Relaxed structures from a DFT study of interstitial W in InAl7N8 (Cm)

They can include metastable forms and reference structures, such as a clean host or a free molecule. Learned potentials proposed many of the starting structures, and made any amorphous part.

A periodic cell (Al56In8N64W, charge +3, atomic moments summing to 2.6 μB), relaxed in r2SCAN:
129
Lattice="-10.1702 -6.3149 -0.003 10.1702 -6.3149 0.003 0.0301 -6.3149 10.9582" pbc="T T T"
N -2.944 -9.472 0.001
Al -0.013 -9.472 0.025
N 1.949 -9.472 0.019
Al -5.068 -6.303 0.002
N -3.133 -6.322 0.012
Al 5.103 -6.327 0.005
N 7.037 -6.308 0.014
N 2.224 -3.157 0.078
Al 2.574 -11.03 0.948
Al 2.575 -7.915 0.947
Al -7.442 -7.791 0.891
Al 2.728 -4.84 0.894
Al -2.524 -11.034 0.952
N -0.641 -10.951 1.011
N -0.641 -7.993 1.01
Al -2.524 -7.911 0.952
N -5.628 -7.752 1.013
N 4.476 -7.788 1.006
Al 7.538 -7.808 1.008
N 4.541 -4.877 1.017
N -5.694 -4.841 1.003
Al -2.633 -4.822 1.005
N -0.7 -4.638 1.058
N -0.7 -1.678 1.057
W 0.797 -3.158 1.607
Al 0.004 -10.989 2.75
Al 0.004 -7.957 2.749
N -8.307 -7.92 2.713
N 1.863 -4.709 2.716
Al -5.057 -11.068 2.762
N -3.166 -11.054 2.762
Al 5.058 -11.074 2.774
N 1.917 -11.035 2.752
Al -5.057 -7.876 2.762
N -3.166 -7.891 2.763
N 1.917 -7.911 2.751
Al 5.059 -7.87 2.773
N 6.997 -7.857 2.798
N -3.174 -4.773 2.795
Al -0.18 -14.012 2.907
Al -0.181 -4.934 2.907
N -0.665 -3.158 3.448
N -0.705 -9.473 3.527
N -5.808 -6.331 3.513
N 4.363 -6.298 3.516
Al -2.549 -12.571 3.696
Al 2.489 -12.603 3.66
N -0.629 -12.505 3.74
Al -7.516 -9.472 3.715
N -5.648 -9.472 3.653
Al -2.584 -9.472 3.66
Al 2.596 -9.472 3.661
N 4.52 -9.472 3.665
Al 7.538 -9.472 3.663
Al -2.549 -6.374 3.696
N -0.629 -6.44 3.74
Al 2.489 -6.342 3.66
In 0.014 -15.787 5.492
N -2.987 -12.633 5.497
N 1.93 -12.629 5.494
In 5.077 -12.626 5.487
N -8.058 -9.472 5.478
Al -5.089 -9.472 5.52
N -3.147 -9.472 5.501
In 0.013 -9.473 5.483
N 2.123 -9.472 5.481
Al 5.075 -9.472 5.521
N 7.044 -9.472 5.498
N -2.987 -6.312 5.497
N 1.929 -6.316 5.494
In 5.077 -6.318 5.487
Al -0.009 -12.599 5.565
Al -0.009 -6.346 5.566
Al -2.533 -14.204 6.436
Al 2.549 -14.206 6.433
Al -7.622 -11.053 6.429
Al -2.539 -11.061 6.415
Al 7.637 -11.055 6.439
Al 2.559 -11.038 6.439
Al -2.539 -7.884 6.416
Al 2.559 -7.906 6.439
N -0.65 -14.092 6.483
N -0.665 -11.152 6.503
N -5.754 -10.934 6.473
N 4.435 -10.933 6.494
N -5.754 -8.011 6.473
N 4.434 -8.011 6.494
N -0.665 -7.793 6.503
N -0.65 -4.853 6.483
N -3.154 -14.23 8.239
Al 0.007 -14.193 8.233
N 1.922 -14.188 8.236
Al 5.056 -14.206 8.21
N -8.249 -11.071 8.232
Al -5.114 -11.054 8.207
N -3.211 -11.068 8.207
Al -0.001 -11.071 8.224
Al 10.176 -11.066 8.236
Al 5.104 -11.028 8.228
N 7.016 -11.029 8.242
N -3.211 -7.877 8.207
Al -0.001 -7.874 8.224
Al 5.104 -7.916 8.228
N 1.908 -11.056 8.254
N 1.908 -7.889 8.254
Al -2.615 -9.473 8.942
N -0.691 -12.621 9.006
N -5.761 -9.472 8.987
N -0.689 -9.473 9.025
N 4.413 -9.472 8.992
N -0.691 -6.324 9.006
Al -2.467 -15.787 9.128
N -0.545 -15.787 9.139
Al 2.503 -15.787 9.12
Al -7.557 -12.631 9.107
N -5.642 -12.637 9.135
Al -2.579 -12.639 9.11
Al 2.613 -12.628 9.11
N 4.529 -12.622 9.138
Al 7.591 -12.621 9.113
Al 2.534 -9.473 9.129
Al -0.919 -9.473 10.813
In -5.025 -15.787 10.934
In -10.096 -12.621 10.932
N -7.993 -12.605 10.949
In 0.074 -12.639 10.935
In -5.042 -9.472 10.926
N -2.825 -9.473 10.938
N 2.177 -12.655 10.952

A periodic cell (Al56In8N64W, charge +5, atomic moments summing to 0.9 μB), relaxed in r2SCAN:
129
Lattice="-10.1702 -6.3149 -0.003 10.1702 -6.3149 0.003 0.0301 -6.3149 10.9582" pbc="T T T"
In 0.003 -12.629 0.004
In -5.088 -9.476 0.019
N -2.979 -9.467 0.009
N 1.93 -9.466 0.022
In 5.089 -9.467 0.009
N -8.054 -6.313 0.01
In 0.006 -6.32 0.009
Al 5.069 -6.312 0.031
N 7.016 -6.312 0.026
N 1.923 -3.152 0.025
Al -0.007 -9.48 0.056
Al -5.175 -6.304 0.107
N -3.22 -6.313 0.141
Al -0.014 -3.146 0.058
Al 2.55 -7.882 0.93
Al 7.63 -7.888 0.937
Al 2.547 -4.729 0.947
Al -2.543 -11.052 0.951
Al 2.533 -11.046 0.95
N -0.672 -10.937 1.009
N -0.676 -8.005 0.998
Al -7.636 -7.893 0.96
Al -2.55 -7.914 0.987
N -5.764 -7.793 1.025
N 4.424 -7.771 1.001
N 4.421 -4.855 1.003
N -5.769 -4.824 1.028
Al -2.54 -4.721 0.977
N -0.666 -4.63 0.997
N -0.672 -1.687 1.009
Al -0.015 -11.033 2.728
Al -0.017 -7.9 2.741
N 1.887 -7.895 2.736
Al 5.071 -7.879 2.729
Al -5.095 -4.761 2.748
Al 0.01 -4.724 2.74
Al 5.065 -4.731 2.731
Al 0.005 -1.601 2.725
N -3.181 -11.065 2.78
N 1.883 -11.041 2.759
N -8.272 -7.896 2.762
Al -5.097 -7.875 2.757
N -3.177 -7.871 2.767
N 6.988 -7.877 2.785
N -3.183 -4.763 2.754
N 1.908 -4.709 2.751
N -0.688 -9.48 3.542
Al 2.551 -9.462 3.531
Al 7.622 -9.504 3.522
N -5.781 -6.31 3.529
N 4.371 -6.316 3.474
N -0.687 -3.154 3.506
Al -2.478 -12.622 3.595
N -0.588 -12.633 3.639
Al 2.513 -12.628 3.624
Al -7.597 -9.46 3.635
N 4.463 -9.47 3.607
Al -2.593 -9.445 3.616
Al -2.475 -6.317 3.642
Al 2.474 -6.303 3.603
N -5.678 -9.47 3.656
N -0.553 -6.311 3.659
Al 0.074 -12.648 5.378
In -5.211 -12.496 5.399
N 7.171 -9.667 5.405
Al 4.439 -9.533 5.45
N -3.191 -9.35 5.44
N 1.937 -12.627 5.495
In 0.092 -9.481 5.454
N 2.313 -9.455 5.496
In 10.156 -9.464 5.47
N -8.07 -9.44 5.483
Al -5.151 -9.393 5.48
In -5.012 -6.305 5.456
N -2.909 -6.331 5.479
Al 0.021 -6.311 5.487
N 2.004 -6.29 5.495
N -2.953 -12.584 5.579
Al -2.687 -10.796 6.346
W 6.976 -8.115 6.308
Al 2.58 -14.203 6.434
Al -7.625 -10.993 6.447
Al -2.48 -7.864 6.429
N -0.739 -14.059 6.514
N -0.707 -11.198 6.505
Al 7.735 -11.179 6.485
Al 2.559 -11.13 6.486
N 4.415 -10.991 6.522
N -5.718 -10.87 6.506
N -5.729 -7.966 6.496
N 4.781 -8.011 6.481
N -0.571 -7.81 6.481
Al 2.468 -7.826 6.46
N -0.58 -4.857 6.502
Al -1.588 -12.649 7.274
N 1.937 -14.189 8.242
N -8.217 -11.057 8.25
N -3.098 -11.104 8.191
Al -5.092 -11.017 8.244
Al 5.108 -11.041 8.244
N 7.027 -11.019 8.232
Al -5.056 -7.899 8.228
N -3.131 -7.919 8.223
Al 0.031 -7.855 8.25
N 1.978 -7.862 8.249
Al 0.083 -14.296 8.285
Al -5.156 -14.209 8.348
N -3.162 -14.177 8.288
N 1.921 -11.068 8.257
Al 0.07 -10.976 8.302
Al 0.049 -4.771 8.251
N -0.783 -12.636 8.942
N -5.741 -9.46 8.997
N 4.397 -9.481 9.005
N -0.682 -6.314 8.998
Al 2.642 -12.637 9.145
N 4.549 -12.627 9.14
Al 7.602 -12.639 9.15
Al -2.449 -9.438 9.148
Al -2.432 -15.846 9.183
N -0.544 -15.812 9.155
Al 2.543 -15.786 9.15
Al -7.563 -12.596 9.163
N -5.621 -12.602 9.168
Al 2.517 -9.471 9.163
N -0.539 -9.446 9.152
Al -2.746 -12.587 9.367
N 2.128 -12.621 10.943
N -2.937 -9.484 10.954

A periodic cell (Al56In8N64W), relaxed in r2SCAN:
129
Lattice="-10.1702 -6.3149 -0.003 10.1702 -6.3149 0.003 0.0301 -6.3149 10.9582" pbc="T T T"
In -5.07 -9.479 0.004
N -2.96 -9.48 0.016
Al -0.033 -9.486 0.047
N 1.915 -9.481 0.035
In 5.077 -9.471 0.006
N -8.035 -6.328 0.009
Al -5.105 -6.316 0.041
N -3.15 -6.313 0.033
In -0.014 -6.315 0.017
N 2.095 -6.318 0.016
Al 5.04 -6.318 0.044
N 6.987 -6.32 0.04
N -2.989 -3.147 0.015
Al -0.022 -3.148 0.037
N 1.927 -3.15 0.03
In 0.03 -0.025 0.003
Al -2.536 -11.08 0.934
Al -2.539 -4.708 0.924
Al 2.534 -11.057 0.954
N -0.661 -10.978 0.987
N -0.64 -8.015 1.022
Al -7.605 -7.897 0.96
Al -2.507 -7.902 0.964
Al 2.525 -7.897 0.959
Al 7.62 -7.891 0.965
N -5.725 -7.785 1.025
N 4.405 -7.782 1.021
N -5.767 -4.852 1.004
N 4.389 -4.849 0.999
Al 2.523 -4.737 0.95
N -0.667 -4.599 0.997
N -0.67 -1.695 1.022
N -3.287 -11.216 2.693
Al -0.022 -11.088 2.733
Al 5.016 -11.033 2.745
Al 4.997 -4.805 2.74
Al -0.013 -4.666 2.737
N -3.266 -4.616 2.69
N 1.904 -11.044 2.771
Al 0.004 -7.96 2.79
N -8.249 -7.913 2.765
Al -5.08 -7.874 2.765
N -3.152 -7.87 2.772
N 1.901 -7.924 2.768
Al 5.055 -7.876 2.763
N 6.968 -7.873 2.767
N 1.908 -4.706 2.765
Al 0.001 -1.595 2.753
N -0.878 -9.642 3.376
Al -2.748 -9.7 3.523
N -5.779 -6.309 3.525
N 4.33 -6.338 3.545
Al -2.57 -6.047 3.539
N -0.718 -3.121 3.52
N -0.655 -6.139 3.597
Al -2.493 -12.67 3.654
N -0.572 -12.664 3.664
Al 2.494 -12.634 3.661
Al -7.571 -9.473 3.657
N -5.635 -9.484 3.665
Al 2.589 -9.473 3.662
N 4.495 -9.463 3.678
Al 7.568 -9.421 3.659
Al 2.449 -6.322 3.664
W -1.65 -7.911 4.589
In -5.055 -12.627 5.476
N -2.941 -12.629 5.488
Al -0.001 -12.633 5.515
N 1.959 -12.637 5.513
N -8.027 -9.476 5.487
Al -5.097 -9.48 5.529
N -3.147 -9.487 5.525
In 0.127 -9.468 5.473
N 2.208 -9.493 5.511
Al 5.074 -9.472 5.528
N 7.031 -9.467 5.513
In -5.066 -6.32 5.484
N -2.942 -6.292 5.498
Al 0.021 -6.345 5.54
N 1.949 -6.322 5.527
In 0.024 -3.169 5.468
Al -2.511 -14.206 6.442
Al 2.562 -14.217 6.445
Al -7.608 -11.053 6.446
Al -2.486 -11.05 6.439
N -0.633 -14.1 6.495
N -0.611 -11.155 6.49
Al 2.586 -11.069 6.458
Al 7.676 -11.04 6.458
N -5.727 -10.944 6.502
N 4.464 -10.948 6.511
N -5.719 -8.01 6.513
N 4.459 -8 6.508
Al 2.584 -7.896 6.453
N -0.622 -4.846 6.506
Al -2.656 -7.868 6.706
N -0.795 -7.732 6.674
Al 0.007 -14.192 8.241
Al 0.009 -11.064 8.241
Al -5.077 -11.037 8.243
N -3.157 -11.034 8.25
Al 5.106 -7.913 8.248
N -3.151 -14.228 8.25
N 1.924 -14.195 8.251
Al 5.015 -14.229 8.294
N -8.252 -11.081 8.25
N 1.924 -11.067 8.254
Al 10.174 -11.079 8.253
Al 5.096 -11.035 8.255
N 7.011 -11.033 8.264
Al -0.006 -7.877 8.284
N 1.919 -7.88 8.253
N -3.267 -7.915 8.409
N -0.689 -12.629 9.005
N -5.812 -9.496 9.016
N 4.396 -9.47 9.012
N -0.705 -6.309 9.039
Al -2.468 -15.786 9.142
N -0.552 -15.786 9.148
Al 2.479 -15.802 9.146
Al -7.555 -12.635 9.136
N -5.634 -12.636 9.148
Al -2.574 -12.632 9.136
Al 2.584 -12.625 9.15
Al 2.507 -9.473 9.14
N 4.495 -12.617 9.161
Al 7.583 -12.615 9.184
Al -2.483 -9.489 9.171
N -0.565 -9.482 9.169

A periodic cell (Al56In8N64W), relaxed in r2SCAN:
129
Lattice="-10.1702 -6.3149 -0.003 10.1702 -6.3149 0.003 0.0301 -6.3149 10.9582" pbc="T T T"
N -2.989 -9.472 0
Al -0.032 -9.472 0.031
N 1.921 -9.472 0.026
N -8.034 -6.31 0.003
Al -5.113 -6.304 0.024
N -3.155 -6.306 0.02
N 2.136 -6.321 0.005
Al 5.057 -6.326 0.027
N 7.016 -6.324 0.022
Al -2.555 -11.048 0.949
Al -2.555 -7.897 0.949
Al 7.644 -7.89 0.95
Al -2.526 -4.74 0.947
Al 2.548 -11.05 0.962
N -0.672 -10.941 1.008
N -0.673 -8.004 1.008
Al -7.592 -7.903 0.965
Al 2.548 -7.894 0.962
N -5.731 -7.765 1.003
N 4.435 -7.79 1.016
N 4.438 -4.866 1.006
N -5.736 -4.839 1.013
Al 2.578 -4.727 0.966
N -0.628 -4.622 1.017
N -0.628 -1.692 1.017
W 0.938 -3.157 1.833
N -3.218 -11.056 2.751
Al -0.022 -10.992 2.752
N 1.895 -10.998 2.768
Al -0.023 -7.954 2.752
Al -5.122 -7.876 2.753
N -3.217 -7.889 2.751
N 1.895 -7.947 2.768
Al 5.085 -7.881 2.755
N 7.013 -7.871 2.762
N -3.157 -4.759 2.759
Al 5.048 -4.754 2.755
Al -5.086 -4.749 2.752
Al -0.135 -13.984 2.884
N -8.386 -7.711 2.888
Al -0.134 -4.961 2.883
N 1.787 -4.918 2.886
N -0.746 -9.473 3.524
N -5.794 -6.297 3.522
N 4.376 -6.332 3.525
N -0.666 -3.158 3.497
Al -7.561 -9.471 3.62
Al -2.63 -9.472 3.65
Al 7.589 -9.473 3.649
Al -2.573 -12.583 3.675
Al 2.484 -12.563 3.686
N -0.684 -12.488 3.735
N -5.661 -9.472 3.669
Al 2.593 -9.472 3.656
N 4.521 -9.472 3.663
N -0.684 -6.457 3.734
Al -2.573 -6.362 3.675
Al 2.484 -6.381 3.685
N -2.997 -12.632 5.499
Al -0.02 -12.606 5.539
N 1.928 -12.6 5.526
In 5.071 -12.628 5.49
In -10.131 -9.473 5.473
N -8.034 -9.473 5.475
Al -5.122 -9.472 5.517
N -3.171 -9.473 5.503
In 0.004 -9.473 5.47
N 2.118 -9.472 5.478
Al 5.081 -9.472 5.511
N 7.038 -9.472 5.494
N -2.997 -6.313 5.498
Al -0.02 -6.339 5.539
N 1.927 -6.344 5.526
In 5.071 -6.317 5.49
Al -2.532 -14.205 6.431
Al 2.539 -14.205 6.425
Al -7.631 -11.054 6.422
Al -2.553 -11.052 6.428
Al 7.638 -11.054 6.434
Al 2.556 -11.04 6.429
Al -2.554 -7.893 6.428
Al 2.555 -7.904 6.429
N -0.653 -14.093 6.485
N -0.682 -11.158 6.48
N -5.757 -10.938 6.49
N 4.434 -10.926 6.492
N -5.757 -8.007 6.49
N 4.433 -8.018 6.492
N -0.682 -7.788 6.48
N -0.653 -4.852 6.486
N -3.169 -14.228 8.238
Al -0.003 -14.192 8.231
N 1.91 -14.19 8.242
Al 5.058 -14.218 8.23
N -8.26 -11.069 8.239
Al -0.009 -11.084 8.192
N 1.901 -11.078 8.203
Al 10.167 -11.067 8.234
Al -5.112 -11.041 8.227
N -3.207 -11.048 8.227
Al 5.086 -11.03 8.231
N 7.001 -11.031 8.241
N -3.207 -7.896 8.227
Al -0.01 -7.86 8.193
N 1.901 -7.866 8.203
Al 5.086 -7.913 8.231
N -0.705 -12.628 8.995
N -5.788 -9.472 9.001
N -0.674 -9.473 8.973
N 4.384 -9.472 8.986
N -0.705 -6.317 8.995
Al -2.489 -15.787 9.131
N -0.568 -15.787 9.139
Al 2.49 -15.787 9.132
Al -7.574 -12.641 9.124
N -5.653 -12.635 9.135
Al -2.594 -12.629 9.123
Al 2.596 -12.618 9.127
N 4.517 -12.623 9.138
Al 7.577 -12.63 9.126
Al -2.559 -9.472 9.066
Al 2.488 -9.472 9.06
Al -0.153 -9.473 10.717
N 1.81 -9.476 10.739
In -10.105 -12.621 10.938
In 0.065 -12.639 10.942
In -5.039 -9.472 10.947
N -2.903 -9.472 10.941
In 5.091 -9.473 10.949

A periodic cell (Al28In4N32W), relaxed in r2SCAN:
65
Lattice="-5.0701 6.3149 5.4776 5.0701 6.3149 -5.4776 -5.1002 6.3149 -5.4806" pbc="T T T"
Al 0.174 11.211 -8.223
N 0.249 9.479 -7.622
Al 2.09 9.479 -7.334
Al -2.501 12.63 -7.314
N -0.577 12.652 -7.271
Al -2.62 15.794 -7.303
Al -3.463 9.473 -6.957
In -0.827 9.478 -5.866
N -2.973 6.349 -5.477
In -5.068 6.351 -5.49
N 1.878 6.401 -5.493
N 2.393 9.479 -5.513
In -5.068 12.606 -5.49
N -2.972 12.608 -5.478
Al -0.059 6.389 -5.446
Al -0.058 12.568 -5.445
Al -5.072 15.794 -5.444
N -3.14 15.794 -5.437
N -3.47 9.477 -5.115
Al -2.49 14.183 -4.571
N -0.719 7.858 -4.486
Al 2.474 7.93 -4.511
N -0.72 11.099 -4.487
N -5.824 7.908 -4.37
Al -2.634 7.895 -4.422
N -5.824 11.05 -4.37
Al -2.636 11.061 -4.423
N -5.754 14.314 -4.433
N -5.754 17.273 -4.433
W -6.827 15.795 -3.121
Al -0.079 4.821 -2.75
N -3.005 4.87 -2.792
N 1.827 4.88 -2.759
Al -0.011 7.94 -2.754
Al -0.012 11.017 -2.755
N -3.004 14.088 -2.792
Al -5.104 7.931 -2.675
N 1.885 7.904 -2.696
Al -5.104 11.027 -2.675
Al -4.896 14.061 -2.746
N -3.193 7.933 -2.606
N -3.193 11.024 -2.607
N -0.686 6.388 -1.949
N -5.803 9.479 -1.92
N -0.687 12.569 -1.949
N -0.27 3.163 -1.795
Al -2.543 6.358 -1.809
N -0.581 9.479 -1.778
Al -7.572 12.642 -1.836
N -5.648 12.621 -1.794
Al -2.544 12.599 -1.81
Al -2.481 9.479 -1.749
N -3.192 6.243 -0.014
In -5.034 9.479 0.019
Al -0.477 3.164 0.145
N -2.91 9.479 0.142
Al -2.604 7.721 0.916
Al -7.56 11.089 0.907
Al -2.604 11.237 0.915
Al -2.596 4.713 0.966
N -5.703 7.763 0.967
N -5.703 11.195 0.968
Al -5.152 7.821 2.727
N -3.245 7.766 2.723
N -3.186 4.74 2.781

A periodic cell (Al28In4N32W, charge +5, atomic moments summing to 0.9 μB), relaxed in r2SCAN:
65
Lattice="-5.0701 6.3149 5.4776 5.0701 6.3149 -5.4776 -5.1002 6.3149 -5.4806" pbc="T T T"
Al 0.02 11.019 -8.214
N -0.684 9.447 -7.516
Al -2.551 9.464 -7.408
Al -2.458 12.592 -7.305
N -0.546 12.603 -7.283
Al -2.8 15.846 -7.073
Al -4.809 9.536 -5.655
In -0.143 9.581 -5.576
N -2.961 9.478 -5.488
In -5.054 12.616 -5.472
N -2.958 12.621 -5.478
Al -5.151 15.77 -5.369
N 2.107 9.418 -5.346
N -3.213 15.776 -5.321
Al 1.53 7.682 -4.632
N -0.413 7.747 -4.5
Al -2.431 7.868 -4.545
N -5.34 8.015 -4.454
N -5.824 10.799 -4.477
Al -2.473 11.085 -4.514
Al -2.544 14.187 -4.47
N -5.747 14.264 -4.46
N -5.75 17.282 -4.455
N -0.596 11.195 -4.44
Al 0.032 4.734 -2.754
N 1.967 7.95 -2.76
N 1.932 4.766 -2.732
N -2.981 7.895 -2.717
N -3.15 11.005 -2.746
Al -5.018 11.057 -2.716
Al -0.002 11.067 -2.703
Al -5.056 14.191 -2.737
N -3.157 14.206 -2.665
N -3.146 4.697 -2.646
Al -0.092 7.885 -2.622
Al -4.803 7.765 -2.544
N -5.833 9.401 -2.022
N -0.643 6.274 -1.944
Al -7.566 12.645 -1.86
N -5.679 12.585 -1.892
N -0.694 12.625 -1.945
Al -2.447 3.122 -1.815
N -0.529 3.144 -1.823
Al -2.507 6.269 -1.815
Al -2.429 9.497 -1.811
N -0.508 9.485 -1.776
Al -2.585 12.606 -1.828
Al -5.253 12.447 -0.079
In -10.061 12.528 -0.064
N -3.278 12.476 -0.061
Al -5.11 6.349 0.044
N -3.167 6.396 -0.024
In -5.032 9.433 0.03
N -2.939 9.466 -0.016
N -7.938 12.613 0.009
Al -2.704 4.928 0.909
Al -2.527 11.046 0.938
N -5.749 7.781 1.011
Al -2.514 7.914 0.95
Al -7.614 11.023 1.029
N -5.763 11.082 1.015
W -1.578 2.727 1.639
Al -5.064 7.857 2.739
N -3.159 7.863 2.745
N -3.128 4.707 2.754

A periodic cell (Al28In4N32W, charge +6), relaxed in HSE06:
65
Lattice="-5.0701 6.3149 5.4776 5.0701 6.3149 -5.4776 -5.1002 6.3149 -5.4806" pbc="T T T"
Al -0.858 10.985 -8.141
N -0.79 9.334 -7.415
Al -2.591 15.745 -7.413
N -0.651 12.603 -7.285
Al -2.646 9.273 -7.245
Al -2.556 12.73 -7.249
N -3.235 9.446 -5.469
In -0.022 9.414 -5.508
N 2.068 9.443 -5.52
N -3.05 12.596 -5.484
N -2.982 15.668 -5.5
Al -0.091 12.536 -5.438
Al -2.587 11.015 -4.564
N -0.788 7.603 -4.488
Al 2.528 7.929 -4.531
Al -2.7 7.979 -4.538
N -5.812 10.917 -4.511
N -0.718 11.058 -4.499
Al -2.514 14.078 -4.501
N -5.895 14.221 -4.474
N -5.411 17.155 -4.479
N -5.761 7.985 -4.438
Al -1.406 5.937 -3.804
N -2.847 4.698 -2.854
N 1.849 7.859 -2.756
Al -5.137 10.991 -2.787
N -3.25 11.004 -2.78
Al -0.049 10.984 -2.767
Al -5.128 14.181 -2.791
N -3.21 14.218 -2.765
N 2.168 4.703 -2.677
Al -5.128 7.836 -2.716
N -3.209 7.803 -2.734
Al -0.023 7.902 -2.709
Al 0.235 4.593 -2.534
N -0.741 6.218 -2.053
N -0.748 12.545 -2.054
N -5.783 9.426 -1.99
Al -2.624 12.584 -1.964
N -0.71 9.421 -1.881
Al -2.63 9.456 -1.947
Al -7.576 12.516 -1.876
N -5.679 12.58 -1.865
Al -2.425 3.041 -1.825
N -0.519 3.068 -1.803
Al -2.709 6.321 -1.676
Al -4.907 12.707 -0.199
N -3.023 12.688 -0.076
In -0.352 12.688 -0.1
In -0.039 6.291 0.006
In -5.192 9.396 -0.039
Al -0.881 9.37 -0.039
N -2.872 9.456 -0.004
Al -0.06 3.137 0.06
N -3.237 6.241 0.062
N -8.036 12.442 0.118
Al -2.576 4.678 0.947
W -8.574 10.812 0.906
Al -3.144 11.092 0.902
N -5.718 7.723 1.001
Al -2.665 7.769 1.025
N -5.109 11.2 1.041
Al -5.088 7.791 2.738
N -3.207 4.681 2.765
N -3.215 7.754 2.822

A periodic cell (Al28In4N32W, charge +5, net moment 1 μB), relaxed in HSE06:
65
Lattice="-5.0701 6.3149 5.4776 5.0701 6.3149 -5.4776 -5.1002 6.3149 -5.4806" pbc="T T T"
Al -0.16 10.986 -8.07
N -0.732 9.376 -7.413
Al -2.573 15.707 -7.442
Al -2.594 9.384 -7.297
Al 2.556 9.383 -7.309
Al -2.514 12.61 -7.295
N -0.608 12.603 -7.268
N -2.94 15.595 -5.563
In -0.044 9.397 -5.464
N 2.048 9.433 -5.492
N -3.236 9.469 -5.499
N -3.037 12.578 -5.504
Al -0.093 12.548 -5.406
Al -2.72 8.003 -4.567
Al -2.593 11.015 -4.565
N -0.791 7.61 -4.482
Al 2.525 7.911 -4.533
N -5.762 7.983 -4.453
N -5.811 10.921 -4.523
N -0.721 11.063 -4.475
Al -2.516 14.059 -4.513
N -5.894 14.211 -4.479
N -5.378 17.142 -4.453
Al -1.453 5.969 -3.818
N 1.857 7.812 -2.759
Al -5.133 10.997 -2.798
N -3.244 11.002 -2.776
Al -5.127 14.186 -2.795
N -3.216 14.197 -2.772
N -3.212 4.698 -2.732
Al -5.125 7.842 -2.728
N -3.211 7.815 -2.75
Al -0.023 7.881 -2.696
Al -0.046 10.986 -2.744
N 1.999 4.695 -2.648
Al 0.148 4.58 -2.544
N -0.823 6.203 -2.063
N -5.767 9.429 -2.01
Al -2.618 12.583 -1.956
N -0.739 12.551 -2.031
N -0.703 9.412 -1.867
Al -2.624 9.452 -1.937
Al -7.575 12.556 -1.887
N -5.676 12.587 -1.876
N -0.61 3.071 -1.807
Al -2.771 6.304 -1.678
Al -4.919 12.69 -0.197
In -0.363 12.633 -0.059
N -3.037 12.668 -0.067
Al -0.074 3.135 0.034
In -0.031 6.292 -0.022
In -5.204 9.394 -0.044
Al -0.866 9.396 -0.007
N -2.879 9.464 0.005
N -3.242 6.249 0.085
N -8.023 12.52 0.072
W -8.477 10.816 0.745
Al -2.578 4.679 0.951
N -5.716 7.729 1.021
Al -2.665 7.784 1.027
Al -3.135 11.084 0.964
N -5.178 11.203 1.022
N -3.197 4.682 2.781
Al -5.095 7.81 2.764
N -3.206 7.807 2.827

A periodic cell (Al28In4N32W, charge +4), relaxed in HSE06:
65
Lattice="-5.0701 6.3149 5.4776 5.0701 6.3149 -5.4776 -5.1002 6.3149 -5.4806" pbc="T T T"
Al -0.196 11.212 -8.056
N -0.651 9.471 -7.492
Al -2.573 15.787 -7.381
Al -2.598 9.472 -7.289
Al -2.547 12.687 -7.276
N -0.633 12.734 -7.213
N -2.99 6.327 -5.469
N 1.948 6.336 -5.46
N -3.153 9.471 -5.465
In 0.015 9.471 -5.47
N 2.108 9.472 -5.466
In -5.083 12.631 -5.48
N -2.99 12.616 -5.469
Al 0.027 6.33 -5.416
Al -5.109 9.472 -5.424
N -2.904 15.787 -5.378
Al -2.545 7.913 -4.558
Al -2.545 11.03 -4.558
N -0.67 7.777 -4.496
Al 2.547 7.913 -4.515
N -5.755 7.987 -4.473
N -5.755 10.956 -4.473
N -0.67 11.166 -4.496
Al -2.313 13.972 -4.475
N -5.743 14.346 -4.408
N -5.744 17.228 -4.409
W -4.17 15.79 -4.084
N -3.255 4.661 -2.777
N -3.223 7.868 -2.761
N -3.223 11.075 -2.762
N -3.255 14.283 -2.779
Al 0.04 4.752 -2.657
N 1.952 4.772 -2.666
Al -5.116 7.922 -2.744
Al -0.045 7.875 -2.747
N 1.874 7.898 -2.7
Al -5.116 11.021 -2.744
Al -0.045 11.069 -2.747
Al -5.267 14.045 -2.576
N -0.733 6.31 -1.951
N -5.766 9.471 -1.951
Al -2.636 9.472 -2.021
N -0.733 12.633 -1.952
N -0.723 9.472 -1.944
Al -2.44 3.157 -1.76
N -0.554 3.157 -1.803
Al -2.61 6.342 -1.82
Al -7.618 12.571 -1.798
Al -2.61 12.602 -1.82
N -5.703 12.523 -1.734
Al -0.958 9.472 -0.147
N -3.122 6.292 0.018
In -5.046 9.472 -0.021
N -2.852 9.472 -0.024
In -10.153 12.627 -0.004
Al -5.042 6.298 0.061
Al -2.523 4.716 0.963
N -5.574 7.781 1.049
Al -2.618 7.817 1.013
Al -2.619 11.126 1.013
N -5.575 11.162 1.049
Al -7.384 11.286 1.003
N -3.196 4.731 2.778
Al -5.03 7.877 2.821
N -3.117 7.857 2.811
